Orthorhombic Ti2Pb3 from first principles

This crystal was derived from Ti2In3 (Fdd2; itself a constructed crystal) by replacing In by Pb.

VASP relaxed the cell in r2SCAN, with PBE PAW potentials (Ti_sv, Pb_d), a 450 eV cutoff, Gaussian smearing of 0.1 eV. That geometry also served for AM05 (VASP). A copy was also relaxed with PBEsol (Quantum ESPRESSO) and the machine-learned potential PET-OMat-S.

Computing times, on virtual CPUs of a shared Intel Xeon server
Method | k-points | One run
r2SCAN (VASP) | 6×6×6 | not given
r2SCAN (GPAW) | 6×6×6 | 16 min on 8 CPUs
PBEsol (Quantum ESPRESSO) | 6×6×6 | not given
AM05 (VASP) | 6×6×6 | not given
mBEEF (VASP) | 6×6×6 | not given
PET-OMat-S | n/a | under 1 s on 1 CPU
One run is the wall time to compute the 10-atom cell from scratch, at fixed geometry with those k-points, plus any analysis of its bands, orbitals and charges, which differs between methods.

The cell's proportions changed by 30% as it relaxed. The density of states is a broadened average over interpolated bands, and can be 20% or more from the value at the Fermi level itself.

data_Ti2Pb3
_symmetry_space_group_name_H-M 'Fdd2'
_symmetry_Int_Tables_number 43
_cell_length_a 13.037
_cell_length_b 13.634
_cell_length_c 5.343
_cell_angle_alpha 90
_cell_angle_beta 90
_cell_angle_gamma 90
loop_
_atom_site_label
_atom_site_fract_x
_atom_site_fract_y
_atom_site_fract_z
Ti1 0.2124 0.0421 0.2102
Pb1 0 0 0.9971
Pb2 0.1632 0.135 0.7133

At 0 K, PET-OMat-S finds no imaginary vibration in a supercell of 40 atoms. In r2SCAN it is unstable against its elements.

Property | Method and value
Formation energy (eV/atom) | r2SCAN gives 0.098, PBEsol gives 0.109, PET-OMat-S gives 0.157
Volume per atom (Å³) | r2SCAN gives 23.74, PBEsol gives 22.84, PET-OMat-S gives 24.12
Bulk modulus (GPa) | PET-OMat-S gives 64
Density of states at E_F (states/eV per atom) | r2SCAN gives 0.77, PBEsol gives 0.86, AM05 gives 0.89

It has no band gap in r2SCAN, and the states at the Fermi level are mainly Ti d.